Relaxed structures from a DFT study of these cases:
- RuO4 adsorbed on a full inhibitor layer of ethanol (bound by EtOH → C2H5O* + ½ H2; 5.7 per nm²) on bare Ru(0001)
- the reaction RuO4 → RuO3* + O* at a full inhibitor layer of ethanol (bound by EtOH → C2H5O* + ½ H2; 5.7 per nm²) on bare Ru(0001)
- RuO4 adsorbed on a full inhibitor layer of ethanol (bound by EtOH → C2H5O* + ½ H2; 5.7 per nm²), less one molecule per cell, on bare Ru(0001)
- the reaction RuO4 → RuO3* + O* at a full inhibitor layer of ethanol (bound by EtOH → C2H5O* + ½ H2; 5.7 per nm²), less one molecule per cell, on bare Ru(0001)

They can include metastable forms and reference structures, such as a clean host or a free molecule. Learned potentials proposed many of the starting structures, and made any amorphous part.

A slab (C18H45O13Ru101), relaxed in r2SCAN+rVV10 with the first 50 atoms held:
177
Lattice="13.485 0 0 -6.7425 11.6784 0 0 0 25" pbc="T T F"
Ru 0 1.557 6
Ru 2.697 1.557 6
Ru 5.394 1.557 6
Ru 8.091 1.557 6
Ru 10.788 1.557 6
Ru -1.349 3.893 6
Ru 1.348 3.893 6
Ru 4.045 3.893 6
Ru 6.742 3.893 6
Ru 9.439 3.893 6
Ru -2.697 6.229 6
Ru 0 6.229 6
Ru 2.697 6.229 6
Ru 5.394 6.229 6
Ru 8.091 6.229 6
Ru -4.046 8.564 6
Ru -1.349 8.564 6
Ru 1.348 8.564 6
Ru 4.045 8.564 6
Ru 6.742 8.564 6
Ru -5.394 10.9 6
Ru -2.697 10.9 6
Ru 0 10.9 6
Ru 2.697 10.9 6
Ru 5.394 10.9 6
Ru 1.348 0.779 8.126
Ru 4.045 0.779 8.126
Ru 6.742 0.779 8.126
Ru 9.439 0.779 8.126
Ru 12.136 0.779 8.126
Ru 0 3.114 8.126
Ru 2.697 3.114 8.126
Ru 5.394 3.114 8.126
Ru 8.091 3.114 8.126
Ru 10.788 3.114 8.126
Ru -1.349 5.45 8.126
Ru 1.348 5.45 8.126
Ru 4.045 5.45 8.126
Ru 6.742 5.45 8.126
Ru 9.439 5.45 8.126
Ru -2.697 7.786 8.126
Ru 0 7.786 8.126
Ru 2.697 7.786 8.126
Ru 5.394 7.786 8.126
Ru 8.091 7.786 8.126
Ru -4.046 10.121 8.126
Ru -1.349 10.121 8.126
Ru 1.348 10.121 8.126
Ru 4.045 10.121 8.126
Ru 6.742 10.121 8.126
Ru 0.017 1.547 10.244
Ru 2.681 1.547 10.244
Ru 10.777 1.55 10.247
Ru -1.353 3.906 10.243
Ru 4.054 3.904 10.243
Ru 9.439 3.888 10.249
Ru 0.005 6.226 10.226
Ru 8.105 6.238 10.243
Ru -4.05 8.551 10.239
Ru 6.743 8.559 10.22
Ru -0.008 10.896 10.248
Ru 2.709 10.89 10.243
Ru 5.401 1.555 10.252
Ru 8.09 1.571 10.257
Ru 1.354 3.899 10.277
Ru 6.743 3.877 10.254
Ru -2.694 6.218 10.265
Ru 2.701 6.219 10.272
Ru 5.388 6.22 10.277
Ru -1.331 8.563 10.254
Ru 1.345 8.561 10.275
Ru 4.049 8.569 10.268
Ru -5.398 10.916 10.278
Ru -2.69 10.907 10.253
Ru 5.389 10.894 10.277
Ru 4.05 0.824 12.301
Ru 6.78 0.751 12.306
Ru 9.393 0.765 12.306
Ru 12.123 0.818 12.288
Ru -0.033 3.093 12.284
Ru 2.752 3.114 12.295
Ru 5.354 3.096 12.311
Ru 10.837 3.085 12.3
Ru 8.107 3.164 12.326
Ru 1.343 5.448 12.33
Ru 6.765 5.417 12.295
Ru 9.423 5.423 12.298
Ru -1.33 5.472 12.304
Ru 4.032 5.471 12.307
Ru -2.728 7.817 12.288
Ru 0.017 7.753 12.322
Ru 2.729 7.771 12.309
Ru 5.407 7.766 12.306
Ru 8.051 7.796 12.297
Ru -3.998 10.106 12.283
Ru -1.386 10.082 12.321
Ru 1.312 10.147 12.294
Ru 6.742 10.077 12.293
Ru 1.342 0.76 12.379
Ru 4.022 10.112 12.371
O 8.071 0 13.844
O -1.35 2.368 13.842
O -0.032 6.168 13.829
O 6.731 8.491 13.835
O -2.72 9.303 13.842
O 4.024 2.383 13.866
O 8.252 4.648 13.912
O 1.355 0.858 14.347
O 3.985 10.024 14.353
H 3.345 8.061 14.541
H 2.089 9.29 14.779
H -5.229 10.563 14.896
H 6.613 11.197 14.877
H 4.015 4.775 15.043
H -3.115 5.943 15.013
C 3.154 9.088 14.973
C -5.829 11.457 15.133
H 6.327 1.435 15.217
H 6.641 6.226 15.195
C 7.929 0.021 15.272
C 12.089 2.414 15.27
C 3.864 2.64 15.27
C 8.722 4.586 15.265
C -0.121 5.956 15.251
C 6.671 8.372 15.261
C -2.738 9.341 15.274
H -3.171 11.438 15.287
H 10.13 1.588 15.381
H 7.917 2.161 15.44
H 9.37 3.707 15.354
H 5.55 3.965 15.395
H 1.715 4.872 15.431
H -0.736 5.067 15.403
H 5.048 6.964 15.359
H -1.453 11.039 15.435
H 11.403 0.376 15.497
H 2.792 2.599 15.485
H 8.871 6.723 15.522
H -0.374 2.254 15.623
H -1.714 3.422 15.558
C 4.48 3.97 15.624
C 9.486 5.831 15.649
H 1.877 6.632 15.614
H 7.687 8.497 15.647
H -1.984 8.638 15.635
H -3.724 8.995 15.602
H 6.06 9.203 15.621
H 0.584 10.832 15.552
C 7.293 1.31 15.714
H -0.632 6.823 15.674
C 6.092 7.042 15.669
C -2.459 10.744 15.739
H 2.182 11.567 15.699
C 11.122 1.388 15.795
H 4.349 1.828 15.819
C 1.248 5.771 15.843
H 7.855 4.437 15.917
O 0.253 8.807 16.272
C 3.375 9.047 16.477
C 1.024 0.081 16.618
H 4.343 4.189 16.686
H 9.806 5.776 16.694
H 4.425 8.902 16.726
H 7.142 1.302 16.796
H 6.145 6.921 16.754
H -2.529 10.811 16.827
H 2.023 0.443 16.863
H 0.3 0.831 16.939
H 11.058 1.439 16.886
H 1.181 5.675 16.93
H 2.798 8.242 16.932
H 3.047 9.986 16.93
H -5.902 10.85 17.197
Ru -0.062 9.032 17.948
O -1.677 8.557 18.233
O 0.157 10.689 18.295
O 1.008 8.069 18.856

A slab (C18H45O13Ru101), relaxed in r2SCAN+rVV10 with the first 50 atoms held:
177
Lattice="13.485 0 0 -6.7425 11.6784 0 0 0 25" pbc="T T F"
Ru 0 1.557 6
Ru 2.697 1.557 6
Ru 5.394 1.557 6
Ru 8.091 1.557 6
Ru 10.788 1.557 6
Ru -1.349 3.893 6
Ru 1.348 3.893 6
Ru 4.045 3.893 6
Ru 6.742 3.893 6
Ru 9.439 3.893 6
Ru -2.697 6.229 6
Ru 0 6.229 6
Ru 2.697 6.229 6
Ru 5.394 6.229 6
Ru 8.091 6.229 6
Ru -4.046 8.564 6
Ru -1.349 8.564 6
Ru 1.348 8.564 6
Ru 4.045 8.564 6
Ru 6.742 8.564 6
Ru -5.394 10.9 6
Ru -2.697 10.9 6
Ru 0 10.9 6
Ru 2.697 10.9 6
Ru 5.394 10.9 6
Ru 1.348 0.779 8.126
Ru 4.045 0.779 8.126
Ru 6.742 0.779 8.126
Ru 9.439 0.779 8.126
Ru 12.136 0.779 8.126
Ru 0 3.114 8.126
Ru 2.697 3.114 8.126
Ru 5.394 3.114 8.126
Ru 8.091 3.114 8.126
Ru 10.788 3.114 8.126
Ru -1.349 5.45 8.126
Ru 1.348 5.45 8.126
Ru 4.045 5.45 8.126
Ru 6.742 5.45 8.126
Ru 9.439 5.45 8.126
Ru -2.697 7.786 8.126
Ru 0 7.786 8.126
Ru 2.697 7.786 8.126
Ru 5.394 7.786 8.126
Ru 8.091 7.786 8.126
Ru -4.046 10.121 8.126
Ru -1.349 10.121 8.126
Ru 1.348 10.121 8.126
Ru 4.045 10.121 8.126
Ru 6.742 10.121 8.126
Ru 0.015 1.548 10.246
Ru 2.679 1.55 10.246
Ru -1.352 3.909 10.245
Ru 4.056 3.905 10.246
Ru 9.441 3.889 10.248
Ru 0.006 6.226 10.222
Ru 8.106 6.239 10.242
Ru -4.049 8.552 10.238
Ru -1.333 8.57 10.249
Ru 6.744 8.565 10.224
Ru 2.704 10.896 10.249
Ru 10.781 1.549 10.254
Ru 5.401 1.557 10.254
Ru 8.09 1.57 10.252
Ru 1.354 3.898 10.273
Ru 6.743 3.879 10.252
Ru -2.692 6.218 10.269
Ru 2.702 6.214 10.258
Ru 5.388 6.224 10.28
Ru 1.342 8.567 10.256
Ru 4.055 8.558 10.252
Ru -5.399 10.915 10.286
Ru -2.691 10.91 10.251
Ru 0 10.902 10.267
Ru 5.394 10.903 10.293
Ru 4.047 0.827 12.301
Ru 6.782 0.768 12.307
Ru 9.402 0.79 12.316
Ru 12.121 0.809 12.306
Ru -0.033 3.098 12.282
Ru 2.752 3.123 12.295
Ru 5.357 3.098 12.314
Ru 10.836 3.081 12.3
Ru 8.109 3.172 12.324
Ru 6.76 5.418 12.292
Ru 9.423 5.43 12.3
Ru -1.322 5.475 12.311
Ru 1.347 5.461 12.32
Ru 4.025 5.493 12.305
Ru 0.004 7.749 12.301
Ru -2.721 7.82 12.288
Ru 2.736 7.825 12.298
Ru 5.427 7.772 12.322
Ru 8.051 7.802 12.291
Ru -3.997 10.108 12.287
Ru -1.395 10.088 12.312
Ru 1.327 10.126 12.348
Ru 4.021 10.093 12.329
Ru 6.735 10.081 12.308
Ru 1.341 0.766 12.384
O -1.347 2.392 13.848
O 0.006 6.237 13.831
O -2.686 9.307 13.842
O 8.051 0.069 13.852
O 4.022 2.388 13.867
O 8.262 4.622 13.911
O 6.796 8.476 13.873
O 2.795 9.181 13.909
O 1.363 0.872 14.357
H 6.633 11.208 14.908
H -3.033 5.712 15.012
H -5.207 10.588 14.956
H 4.156 4.758 15.06
H 6.688 6.125 15.124
C 8.749 4.431 15.246
H 3.154 7.648 15.232
C -5.812 11.486 15.164
H 6.361 1.467 15.268
C -1.394 2.518 15.268
C 3.873 2.637 15.272
H 9.328 3.502 15.255
H 0.831 4.203 15.331
C 0.074 6.215 15.272
C 6.998 8.242 15.274
C 2.89 8.711 15.266
C -2.518 9.337 15.265
H -1.528 11.225 15.253
C 1.103 11.603 15.261
H 10.171 1.568 15.377
H 5.632 3.861 15.433
H 2.073 5.457 15.38
H 8.078 8.203 15.444
H 4.779 9.688 15.389
H 0.461 10.734 15.419
H -3.275 11.338 15.433
H 2.802 2.656 15.488
H -1.713 3.54 15.504
H -1.62 8.762 15.505
H -0.375 2.378 15.636
C 4.561 3.925 15.646
H 5.242 7.039 15.555
H 0.358 7.219 15.599
H 11.535 0.486 15.651
C 1.075 5.189 15.735
C 9.613 5.579 15.705
H -0.931 6.008 15.652
H 9.056 6.514 15.734
C 6.321 6.97 15.709
H -3.376 8.832 15.719
H 1.901 8.803 15.725
C -2.396 10.764 15.726
H 2.071 11.389 15.713
C 7.239 1.173 15.848
C 11.154 1.489 15.848
H 4.309 1.791 15.811
H 7.947 2 15.826
H 6.612 9.102 15.824
H 7.883 4.299 15.905
C 3.929 9.485 16.043
H 3.55 10.437 16.412
C 1.03 0.155 16.64
H 4.42 4.146 16.708
H 10.008 5.392 16.706
H 1.086 5.147 16.826
H 6.514 6.779 16.768
H -2.271 10.81 16.81
H 2.043 0.469 16.897
H 0.346 0.959 16.914
H 6.939 0.992 16.884
H 11.045 1.622 16.927
H 4.271 8.907 16.904
O 0.122 9.23 17.213
H -5.961 10.96 17.25
O -1.977 7.486 17.722
Ru -0.529 8.134 18.367
O 0.592 6.874 18.626
O -0.852 8.954 19.818

A slab (C18H45O13Ru101, net moment 0.7 μB), relaxed in r2SCAN+rVV10 with the first 50 atoms held:
177
Lattice="13.485 0 0 -6.7425 11.6784 0 0 0 25" pbc="T T F"
Ru 0 1.557 6
Ru 2.697 1.557 6
Ru 5.394 1.557 6
Ru 8.091 1.557 6
Ru 10.788 1.557 6
Ru -1.349 3.893 6
Ru 1.348 3.893 6
Ru 4.045 3.893 6
Ru 6.742 3.893 6
Ru 9.439 3.893 6
Ru -2.697 6.229 6
Ru 0 6.229 6
Ru 2.697 6.229 6
Ru 5.394 6.229 6
Ru 8.091 6.229 6
Ru -4.046 8.564 6
Ru -1.349 8.564 6
Ru 1.348 8.564 6
Ru 4.045 8.564 6
Ru 6.742 8.564 6
Ru -5.394 10.9 6
Ru -2.697 10.9 6
Ru 0 10.9 6
Ru 2.697 10.9 6
Ru 5.394 10.9 6
Ru 1.348 0.779 8.126
Ru 4.045 0.779 8.126
Ru 6.742 0.779 8.126
Ru 9.439 0.779 8.126
Ru 12.136 0.779 8.126
Ru 0 3.114 8.126
Ru 2.697 3.114 8.126
Ru 5.394 3.114 8.126
Ru 8.091 3.114 8.126
Ru 10.788 3.114 8.126
Ru -1.349 5.45 8.126
Ru 1.348 5.45 8.126
Ru 4.045 5.45 8.126
Ru 6.742 5.45 8.126
Ru 9.439 5.45 8.126
Ru -2.697 7.786 8.126
Ru 0 7.786 8.126
Ru 2.697 7.786 8.126
Ru 5.394 7.786 8.126
Ru 8.091 7.786 8.126
Ru -4.046 10.121 8.126
Ru -1.349 10.121 8.126
Ru 1.348 10.121 8.126
Ru 4.045 10.121 8.126
Ru 6.742 10.121 8.126
Ru 0.017 1.548 10.244
Ru 2.68 1.547 10.244
Ru 10.777 1.55 10.247
Ru -1.353 3.906 10.243
Ru 4.054 3.904 10.243
Ru 9.439 3.888 10.249
Ru 0.006 6.226 10.227
Ru 8.105 6.238 10.244
Ru -4.05 8.551 10.239
Ru 6.744 8.559 10.22
Ru -0.008 10.896 10.249
Ru 2.709 10.89 10.243
Ru 5.401 1.555 10.252
Ru 8.09 1.571 10.257
Ru 1.354 3.899 10.277
Ru 6.743 3.877 10.254
Ru -2.694 6.218 10.265
Ru 2.701 6.219 10.273
Ru 5.388 6.22 10.277
Ru -1.331 8.563 10.254
Ru 1.345 8.561 10.275
Ru 4.049 8.569 10.268
Ru -5.398 10.916 10.278
Ru -2.69 10.907 10.252
Ru 5.389 10.894 10.277
Ru 4.05 0.824 12.301
Ru 6.78 0.751 12.307
Ru 9.393 0.765 12.306
Ru 12.123 0.818 12.288
Ru -0.033 3.093 12.284
Ru 2.752 3.114 12.295
Ru 5.354 3.096 12.312
Ru 10.837 3.085 12.3
Ru 8.108 3.164 12.326
Ru 1.343 5.448 12.331
Ru 6.765 5.417 12.296
Ru 9.423 5.423 12.298
Ru -1.33 5.472 12.304
Ru 4.032 5.471 12.307
Ru -2.728 7.818 12.288
Ru 0.017 7.753 12.322
Ru 2.73 7.772 12.309
Ru 5.407 7.766 12.306
Ru 8.051 7.796 12.297
Ru -3.997 10.106 12.283
Ru -1.386 10.082 12.321
Ru 1.312 10.147 12.294
Ru 6.743 10.077 12.292
Ru 1.343 0.76 12.379
Ru 4.022 10.112 12.371
O 8.071 -0.001 13.843
O -1.35 2.368 13.842
O -0.032 6.168 13.827
O 6.731 8.491 13.834
O -2.721 9.303 13.84
O 4.023 2.383 13.866
O 8.253 4.648 13.912
O 1.356 0.856 14.346
O 3.986 10.024 14.352
H 3.345 8.061 14.539
H 2.09 9.291 14.778
H -5.23 10.561 14.897
H 6.613 11.198 14.878
H 4.012 4.773 15.045
H -3.116 5.946 15.013
C 3.155 9.088 14.972
C -5.829 11.456 15.133
H 6.328 1.435 15.216
H 6.641 6.226 15.195
C 7.929 0.021 15.272
C -1.395 2.414 15.27
C 3.864 2.639 15.27
C 8.723 4.588 15.265
C -0.123 5.959 15.251
C 6.67 8.372 15.261
C -2.74 9.342 15.273
H -3.173 11.439 15.286
H 10.131 1.588 15.383
H 7.917 2.162 15.436
H 9.37 3.709 15.354
H 5.548 3.964 15.397
H 1.712 4.873 15.435
H -0.741 5.072 15.403
H 5.048 6.963 15.358
H -1.455 11.04 15.432
H 11.403 0.376 15.497
H 2.792 2.597 15.485
H 8.87 6.724 15.522
H -0.373 2.253 15.623
H -1.713 3.422 15.558
C 4.479 3.968 15.625
C 9.486 5.833 15.649
H 1.874 6.634 15.616
H 7.686 8.498 15.647
H -1.986 8.64 15.633
H -3.726 8.997 15.6
H 6.059 9.203 15.62
H 0.583 10.833 15.551
C 7.294 1.311 15.712
H -0.631 6.828 15.672
C 6.091 7.042 15.668
C -2.46 10.746 15.737
H 2.182 11.566 15.698
C 11.122 1.388 15.795
H 4.349 1.827 15.819
C 1.245 5.773 15.845
H 7.855 4.437 15.917
O 0.244 8.812 16.248
C 3.377 9.047 16.475
C 1.027 0.082 16.618
H 4.341 4.187 16.688
H 9.805 5.778 16.693
H 4.426 8.899 16.724
H 7.144 1.303 16.794
H 6.144 6.921 16.753
H -2.529 10.812 16.825
H 2.028 0.438 16.863
H 0.307 0.835 16.936
H 11.06 1.438 16.886
H 1.176 5.68 16.932
H 2.797 8.243 16.931
H 3.051 9.986 16.928
H -5.904 10.853 17.199
Ru -0.069 9.035 17.928
O -1.684 8.552 18.215
O 0.164 10.693 18.269
O 0.996 8.07 18.846

A slab (C18H45O9Ru100), relaxed in r2SCAN+rVV10 with the first 50 atoms held:
172
Lattice="13.485 0 0 -6.7425 11.6784 0 0 0 25" pbc="T T F"
Ru 0 1.557 6
Ru 2.697 1.557 6
Ru 5.394 1.557 6
Ru 8.091 1.557 6
Ru 10.788 1.557 6
Ru -1.349 3.893 6
Ru 1.348 3.893 6
Ru 4.045 3.893 6
Ru 6.742 3.893 6
Ru 9.439 3.893 6
Ru -2.697 6.229 6
Ru 0 6.229 6
Ru 2.697 6.229 6
Ru 5.394 6.229 6
Ru 8.091 6.229 6
Ru -4.046 8.564 6
Ru -1.349 8.564 6
Ru 1.348 8.564 6
Ru 4.045 8.564 6
Ru 6.742 8.564 6
Ru -5.394 10.9 6
Ru -2.697 10.9 6
Ru 0 10.9 6
Ru 2.697 10.9 6
Ru 5.394 10.9 6
Ru 1.348 0.779 8.126
Ru 4.045 0.779 8.126
Ru 6.742 0.779 8.126
Ru 9.439 0.779 8.126
Ru 12.136 0.779 8.126
Ru 0 3.114 8.126
Ru 2.697 3.114 8.126
Ru 5.394 3.114 8.126
Ru 8.091 3.114 8.126
Ru 10.788 3.114 8.126
Ru -1.349 5.45 8.126
Ru 1.348 5.45 8.126
Ru 4.045 5.45 8.126
Ru 6.742 5.45 8.126
Ru 9.439 5.45 8.126
Ru -2.697 7.786 8.126
Ru 0 7.786 8.126
Ru 2.697 7.786 8.126
Ru 5.394 7.786 8.126
Ru 8.091 7.786 8.126
Ru -4.046 10.121 8.126
Ru -1.349 10.121 8.126
Ru 1.348 10.121 8.126
Ru 4.045 10.121 8.126
Ru 6.742 10.121 8.126
Ru 0.015 1.556 10.241
Ru 5.393 1.563 10.228
Ru -1.352 3.904 10.24
Ru 0.003 6.221 10.216
Ru 5.381 6.225 10.245
Ru 8.11 6.226 10.229
Ru -1.34 8.565 10.242
Ru 6.743 8.576 10.234
Ru -5.401 10.9 10.215
Ru 2.718 10.903 10.238
Ru 2.686 1.556 10.254
Ru 8.08 1.558 10.284
Ru 10.773 1.558 10.255
Ru 1.362 3.902 10.26
Ru 4.057 3.9 10.26
Ru 6.734 3.875 10.28
Ru 9.443 3.892 10.264
Ru -2.708 6.225 10.278
Ru 2.697 6.228 10.277
Ru -4.033 8.559 10.255
Ru 1.345 8.555 10.256
Ru 4.046 8.57 10.258
Ru -2.694 10.903 10.266
Ru -0.014 10.916 10.267
Ru 5.38 10.898 10.284
Ru 9.414 0.748 12.319
Ru 1.365 0.761 12.317
Ru 4.062 0.802 12.282
Ru 12.118 0.8 12.295
Ru -0.022 3.065 12.287
Ru 2.659 3.136 12.29
Ru 5.358 3.12 12.329
Ru 10.846 3.096 12.303
Ru 8.151 3.191 12.347
Ru 1.363 5.448 12.348
Ru 4.016 5.409 12.307
Ru 9.437 5.408 12.336
Ru -1.318 5.465 12.297
Ru 6.713 5.471 12.278
Ru 0.014 7.744 12.278
Ru 8.064 7.748 12.28
Ru -2.693 7.823 12.32
Ru 2.748 7.847 12.329
Ru 5.45 7.768 12.279
Ru -1.392 10.031 12.337
Ru -4.102 10.146 12.276
Ru 4.029 10.072 12.347
Ru 6.766 10.146 12.294
Ru 1.329 10.16 12.255
Ru 6.735 0.77 12.423
O 5.241 1.59 13.834
O 0.005 6.218 13.839
O -1.258 2.426 13.922
O 6.848 7.049 13.867
O -5.513 10.918 13.872
O 1.373 11.582 13.853
O -1.958 8.825 14.05
O 8.585 4.476 14.052
O 3.254 9.054 14.07
H 5.169 8.569 14.643
H 10.095 3.33 14.859
H -3.253 10.217 14.854
C 4.149 8.524 15.041
H -2.963 5.852 15.148
C -2.806 9.249 15.112
C 4.943 1.572 15.228
C -0.835 2.94 15.189
H 0.261 2.954 15.198
H -1.172 3.978 15.248
C 9.342 4.063 15.175
H 3.913 7.465 15.201
H 0.508 8.413 15.225
H -3.627 8.528 15.217
H 3.9 1.888 15.336
C 0.041 6.331 15.264
C 7.13 7.167 15.255
H 1.918 7.351 15.338
C -5.846 10.918 15.259
H 6.554 11.057 15.335
C 1.376 11.329 15.257
H 10.11 0.367 15.432
H 8.216 7.148 15.374
H 1.611 10.273 15.396
H 1.508 1.279 15.506
H 5.026 0.534 15.574
H 5.701 3.518 15.624
H -0.989 6.459 15.607
H 6.777 8.145 15.6
H 0.367 11.522 15.64
H 6.913 5.102 15.712
H 0.436 5.393 15.666
C 0.895 7.498 15.678
H -5.604 9.928 15.662
H 8.888 1.572 15.823
H 6.903 2.233 15.796
C 9.148 0.52 15.923
H 8.66 3.555 15.871
C 10.005 5.227 15.884
H 5.41 6.023 15.862
C 1.637 0.319 16.011
C 5.861 2.499 15.975
C 6.488 6.05 16.036
H 2.704 0.102 16.059
H 12.359 1.082 16.242
H 4.392 10.316 16.218
H -1.181 10.025 16.301
C 12.128 2.141 16.362
H 9.28 5.839 16.42
C 4.094 9.276 16.354
C -2.037 9.356 16.412
H 11.051 2.245 16.478
H -2.753 4.858 16.613
H -1.666 8.38 16.729
H 0.889 7.607 16.766
H 3.091 9.255 16.784
H 9.245 0.278 16.985
H 1.255 0.401 17.032
H 5.667 2.457 17.049
H 6.667 6.176 17.108
H 4.78 8.811 17.068
H -2.686 9.749 17.2
H -0.876 2.492 17.279

A slab (C18H45O13Ru101), relaxed in r2SCAN+rVV10 with the first 50 atoms held:
177
Lattice="13.485 0 0 -6.7425 11.6784 0 0 0 25" pbc="T T F"
Ru 0 1.557 6
Ru 2.697 1.557 6
Ru 5.394 1.557 6
Ru 8.091 1.557 6
Ru 10.788 1.557 6
Ru -1.349 3.893 6
Ru 1.348 3.893 6
Ru 4.045 3.893 6
Ru 6.742 3.893 6
Ru 9.439 3.893 6
Ru -2.697 6.229 6
Ru 0 6.229 6
Ru 2.697 6.229 6
Ru 5.394 6.229 6
Ru 8.091 6.229 6
Ru -4.046 8.564 6
Ru -1.349 8.564 6
Ru 1.348 8.564 6
Ru 4.045 8.564 6
Ru 6.742 8.564 6
Ru -5.394 10.9 6
Ru -2.697 10.9 6
Ru 0 10.9 6
Ru 2.697 10.9 6
Ru 5.394 10.9 6
Ru 1.348 0.779 8.126
Ru 4.045 0.779 8.126
Ru 6.742 0.779 8.126
Ru 9.439 0.779 8.126
Ru 12.136 0.779 8.126
Ru 0 3.114 8.126
Ru 2.697 3.114 8.126
Ru 5.394 3.114 8.126
Ru 8.091 3.114 8.126
Ru 10.788 3.114 8.126
Ru -1.349 5.45 8.126
Ru 1.348 5.45 8.126
Ru 4.045 5.45 8.126
Ru 6.742 5.45 8.126
Ru 9.439 5.45 8.126
Ru -2.697 7.786 8.126
Ru 0 7.786 8.126
Ru 2.697 7.786 8.126
Ru 5.394 7.786 8.126
Ru 8.091 7.786 8.126
Ru -4.046 10.121 8.126
Ru -1.349 10.121 8.126
Ru 1.348 10.121 8.126
Ru 4.045 10.121 8.126
Ru 6.742 10.121 8.126
Ru 2.694 1.55 10.231
Ru 10.776 1.54 10.236
Ru 0.01 1.563 10.237
Ru 5.404 1.558 10.227
Ru -1.345 3.9 10.249
Ru 0.005 6.223 10.229
Ru 5.381 6.223 10.236
Ru 8.117 6.232 10.233
Ru -1.351 8.569 10.228
Ru 6.757 8.572 10.229
Ru -5.399 10.898 10.242
Ru -2.687 10.891 10.245
Ru 2.719 10.903 10.247
Ru 8.082 1.551 10.276
Ru 1.357 3.915 10.261
Ru 4.061 3.881 10.272
Ru 6.727 3.858 10.287
Ru 9.444 3.893 10.257
Ru -2.713 6.231 10.273
Ru 2.69 6.235 10.256
Ru -4.032 8.563 10.264
Ru 1.356 8.57 10.259
Ru 4.038 8.576 10.264
Ru -0.001 10.92 10.279
Ru 5.381 10.89 10.253
Ru 4.087 0.798 12.242
Ru 6.764 5.505 12.249
Ru 1.396 0.712 12.303
Ru 9.384 0.774 12.321
Ru 12.153 0.8 12.277
Ru 2.678 3.045 12.34
Ru -0.054 3.072 12.337
Ru 10.833 3.079 12.275
Ru 8.167 3.187 12.333
Ru 9.444 5.393 12.339
Ru -1.357 5.484 12.299
Ru -2.686 7.841 12.324
Ru -0.018 7.766 12.265
Ru 5.462 7.793 12.268
Ru 8.061 7.769 12.289
Ru 2.709 7.855 12.321
Ru -1.368 10.032 12.323
Ru 1.384 10.079 12.279
Ru 6.721 10.133 12.267
Ru -4.088 10.185 12.307
Ru 6.814 0.772 12.449
Ru 4.141 5.404 12.382
Ru 1.275 5.481 12.431
Ru 4.075 10.099 12.371
Ru 5.369 3.162 12.484
O 2.795 6.321 13.541
O 1.419 3.88 13.743
O 5.338 1.419 13.806
O -1.3 2.271 13.865
O -0.148 6.291 13.858
O 6.826 7.043 13.854
O 8.604 4.399 14.046
O -1.893 8.818 14.047
O -4.648 11.408 14.032
O 8.165 0.594 14.085
O 4.777 4.369 14.056
H 1.895 10.23 14.299
O 4.481 10.158 14.334
H 10.243 3.331 14.713
Ru 3.101 3.815 14.74
H 4.733 8.152 14.789
H 0.271 10.736 14.85
C 1.317 11.053 14.807
H 6.917 11.214 14.815
H -3.034 10.242 15.013
C 9.393 3.894 15.117
H -5.479 9.857 15.111
C -5.531 10.951 15.067
C 5.215 1.161 15.219
C -0.872 2.335 15.231
C 7.141 7.121 15.246
H -3.546 8.568 15.249
C 4.267 9.065 15.195
C -2.67 9.225 15.177
H 0.192 2.077 15.256
C -0.084 6.212 15.285
H 8.22 6.972 15.343
H 3.192 8.833 15.264
H 5.516 0.121 15.372
H -3.12 5.78 15.399
H 4.154 1.247 15.464
H 0.197 5.187 15.549
H 0.695 8.2 15.452
H 11.794 0.399 15.65
H -0.971 3.376 15.558
H 1.924 6.922 15.587
H 6.905 8.134 15.58
H 7.094 2.057 15.707
H 8.779 3.183 15.683
H 6.666 5.089 15.718
H -1.095 6.404 15.651
C 0.905 7.203 15.85
H 5.702 3.133 15.927
H 5.307 6.2 15.917
C 6.056 2.11 16.032
C 9.893 5.006 16.013
C 6.386 6.09 16.046
C 11.8 1.4 16.088
H 2.932 11.489 16.139
H 10.767 1.74 16.17
O 2.952 3.017 16.217
C 1.887 11.199 16.199
H 1.659 0.962 16.342
H -0.965 9.764 16.402
C -5.134 11.553 16.399
C -1.872 9.159 16.463
H 5.87 9.642 16.526
H 9.082 5.456 16.587
C 4.821 9.347 16.582
H 8.074 0.282 16.749
H 10.633 4.617 16.717
H -1.582 8.138 16.709
H 1.811 10.252 16.739
H -4.151 11.195 16.71
H 0.814 7.236 16.939
H 12.228 1.347 17.093
H 5.992 1.835 17.088
H 6.625 6.201 17.107
H 4.277 10.15 17.079
H 4.748 8.45 17.202
H -5.858 11.272 17.169
H -2.479 9.544 17.287
